Relaxed structures: Pm-3m TlBr(110) on I-42d CuGaSe2(110)

2 cells of TlBr(110) on 1 of CuGaSe2(110), with [1-1-1] along [1-11]; the film is strained by +0.1% and −1.2% in the plane and +0.7% along its normal. The learned potential PET-MAD placed the film on the substrate, for up to three pairs of terminations. DFT then relaxed up to 6 Å on each side of the interface, with the rest of the substrate held and the rest of the film rigid, and the same atoms of each slab alone.

The interface (14 Br, 12 Cu, 12 Ga, 24 Se and 14 Tl atoms), relaxed in r2SCAN+rVV10:
76
Lattice="6.7912 0 0 -2.1829 6.4309 0 0 0 56" pbc="T T F"
Se 3.39 2.473 6.933
Se -1.146 5.7 7.275
Ga 3.076 0.388 7.854
Cu 5.298 3.41 7.879
Cu 2.5 3.028 9.075
Ga 6.724 0.004 9.273
Se 0.098 2.423 9.288
Se 2.306 5.522 9.283
Se 3.437 2.401 11.219
Ga -1.067 3.226 11.243
Cu 1.205 6.423 11.229
Se -1.071 5.647 11.263
Cu 0 0 13.222
Se 0.021 2.399 13.237
Ga 2.304 3.215 13.222
Se 2.343 5.639 13.207
Ga 3.396 0 15.2
Se 3.435 2.424 15.215
Cu -1.091 3.215 15.2
Se -1.07 5.615 15.184
Ga 0 0 17.178
Se 0.039 2.424 17.162
Cu 2.304 3.215 17.178
Se 2.326 5.615 17.193
Se 3.417 2.399 19.14
Cu 3.396 0 19.155
Ga -1.091 3.215 19.155
Se -1.052 5.639 19.171
Cu 0 0 21.133
Se 0.021 2.399 21.149
Ga 2.304 3.215 21.133
Se 2.343 5.639 21.118
Ga 3.396 0 23.111
Se 3.435 2.424 23.127
Cu -1.091 3.215 23.111
Se -1.07 5.615 23.096
Ga 0.005 0 25.083
Se 0.033 2.425 25.072
Cu 2.303 3.206 25.1
Se 2.335 5.609 25.104
Se 3.413 2.378 27.068
Ga 5.681 3.222 27.058
Se -1.004 5.641 27.058
Cu 1.292 6.409 27.104
Cu 6.446 0.101 28.586
Ga 2.232 3.335 28.936
Se -0.009 2.399 29.05
Se 2.201 5.671 29.171
Br 3.049 2.555 31.214
Tl -0.565 2.827 32.104
Tl 1.757 5.91 32.127
Br -1.66 5.981 32.145
Tl 1.641 1.085 34.884
Br 5.007 1.241 34.929
Tl 3.999 4.453 34.922
Br 0.613 4.321 35.004
Tl -0.574 2.776 37.716
Br 2.822 2.776 37.716
Br -1.665 5.992 37.716
Tl 1.731 5.992 37.716
Tl 1.67 1.168 40.529
Br 5.066 1.168 40.529
Br 0.579 4.384 40.529
Tl 3.974 4.384 40.529
Tl -0.574 2.776 43.342
Br 2.822 2.776 43.342
Br -1.665 5.992 43.342
Tl 1.731 5.992 43.342
Tl 1.67 1.171 46.224
Br 5.064 1.173 46.231
Br 0.577 4.388 46.231
Tl 3.974 4.387 46.224
Tl -0.573 2.77 48.996
Br 2.814 2.776 48.995
Br -1.673 5.992 48.995
Tl 1.731 5.985 48.996

The strained slab of Pm-3m TlBr(110) alone (14 Br and 14 Tl atoms), relaxed in r2SCAN+rVV10:
28
Lattice="6.7912 0 0 -2.1829 6.4309 0 0 0 30.24" pbc="T T F"
Br 2.827 2.78 6.709
Br -1.661 5.992 6.708
Tl -0.578 2.787 6.767
Tl 1.761 5.976 6.766
Tl 1.679 1.169 9.417
Br 5.074 1.169 9.425
Br 0.589 4.387 9.426
Tl 3.985 4.383 9.44
Tl -0.563 2.779 12.306
Br 2.833 2.779 12.306
Br -1.654 5.995 12.306
Tl 1.742 5.995 12.306
Tl 1.681 1.172 15.119
Br 5.077 1.172 15.119
Br 0.589 4.387 15.119
Tl 3.985 4.387 15.119
Tl -0.563 2.779 17.931
Br 2.833 2.779 17.931
Br -1.654 5.995 17.931
Tl 1.742 5.995 17.931
Tl 1.681 1.175 20.814
Br 5.075 1.176 20.821
Br 0.588 4.391 20.821
Tl 3.985 4.39 20.814
Tl -0.562 2.773 23.586
Br 2.825 2.779 23.584
Br -1.662 5.995 23.584
Tl 1.742 5.988 23.586
